Relaxed surfaces of SiB2 (P6/mmm)

Miller indices refer to the conventional cell with roughly a = 3.0 Å, c = 3.4 Å. A slab's termination, or an adsorbate's site, needn't be the most stable one. Unless it was free, the lattice is the bulk crystal's, which may come from another functional.

A (10-13) slab (40 B and 20 Si atoms), relaxed in r2SCAN with the first 22 atoms held:
60
Lattice="5.93 0 0 1.4825 8.4692 0 0 0 24.3909" pbc="T T F"
Si 1.482 5.261 10.239
Si 4.447 5.261 10.239
B 2.965 0.637 10.417
B 5.93 0.637 10.417
B 1.482 7.549 11.128
B 4.447 7.549 11.128
Si 2.965 2.925 11.306
Si 5.93 2.925 11.306
B 2.965 6.771 11.484
B 5.93 6.771 11.484
B 2.965 5.214 12.195
B 5.93 5.214 12.195
Si 1.482 0.59 12.373
Si 4.447 0.59 12.373
B 1.482 4.435 12.551
B 4.447 4.435 12.551
B 1.482 2.878 13.263
B 4.447 2.878 13.263
Si 1.482 6.723 13.44
Si 4.447 6.723 13.44
B 2.965 2.1 13.618
B 5.93 2.1 13.618
Si 2.944 0.943 6.399
Si 5.964 0.944 6.382
B 1.488 0.023 7.386
Si 1.491 4.09 7.455
Si 4.473 4.141 7.451
B 1.522 7.816 7.765
B 4.419 7.824 7.794
Si 4.458 0.613 8.221
B 1.479 6.193 8.258
B 4.464 6.203 8.287
B 2.969 5.42 8.541
B 5.94 5.438 8.618
B 2.978 3.82 9.155
B 5.947 3.819 9.172
B 1.499 3.027 9.421
B 4.46 3.043 9.428
Si 2.948 7.981 9.38
B 4.451 1.441 10.087
B 1.486 1.508 10.217
B 5.805 0.404 14.153
B 2.842 0.676 14.601
B 2.859 8.308 14.781
B 5.785 8.304 14.87
Si 2.907 5.918 15.161
Si 4.521 3.199 15.296
Si 5.93 5.802 15.329
Si 1.889 2.549 15.369
B 2.938 4.15 16.17
Si 5.838 0.403 16.271
B 6.023 2.376 16.377
B 2.902 7.476 16.42
B 5.897 7.445 16.554
B 1.475 4.928 16.727
B 4.402 6.582 16.71
Si 2.918 0.354 16.845
B 5.938 4.032 16.763
B 4.424 4.863 16.779
B 1.456 6.61 16.812

A (10-13) slab (20 B and 10 Si atoms), relaxed in r2SCAN with the first 12 atoms held:
30
Lattice="2.965 0 0 1.4825 8.4692 0 0 0 23.6795" pbc="T T F"
B 1.482 1.415 10.061
Si 1.482 5.261 10.239
B 2.965 0.637 10.417
B 1.482 7.549 11.128
Si 2.965 2.925 11.306
B 2.965 6.771 11.484
B 2.965 5.214 12.195
Si 1.482 0.59 12.373
B 1.482 4.435 12.551
B 1.482 2.878 13.263
Si 1.482 6.723 13.44
B 2.965 2.1 13.618
Si 2.963 0.779 6.077
B 1.48 0.001 7.219
Si 1.481 3.99 7.476
B 1.481 7.673 7.499
B 1.481 6.091 8.136
B 2.963 5.371 8.546
B 2.964 3.783 9.174
Si 2.963 8.007 9.211
B 1.481 2.998 9.464
B 2.966 0.517 14.215
Si 2.967 3.977 14.469
B 2.966 8.201 14.506
B 2.967 6.613 15.134
B 1.484 5.894 15.544
B 1.484 4.311 16.18
Si 1.484 7.995 16.204
B 2.967 3.514 16.461
Si 1.484 2.736 17.603
